Relaxed surfaces of TiC4Al4 (P-3m1)

Miller indices refer to the conventional cell with roughly a = 3.3 Å, c = 10.7 Å. A slab's termination, or an adsorbate's site, needn't be the most stable one. Unless it was free, the lattice is the bulk crystal's, which may come from another functional.

A (0001) slab (4 Al, 4 C and 1 Ti atoms), relaxed in r2SCAN:
9
Lattice="3.2833 0 0 -1.6417 2.8434 0 0 0 23.5794" pbc="T T F"
Al 1.642 0.948 7.439
C 0 1.896 7.662
Al 0 1.896 9.613
C 1.642 0.948 10.533
Ti 0 0 11.79
C 0 1.896 13.047
Al 1.642 0.948 13.967
C 1.642 0.948 15.917
Al 0 1.896 16.14
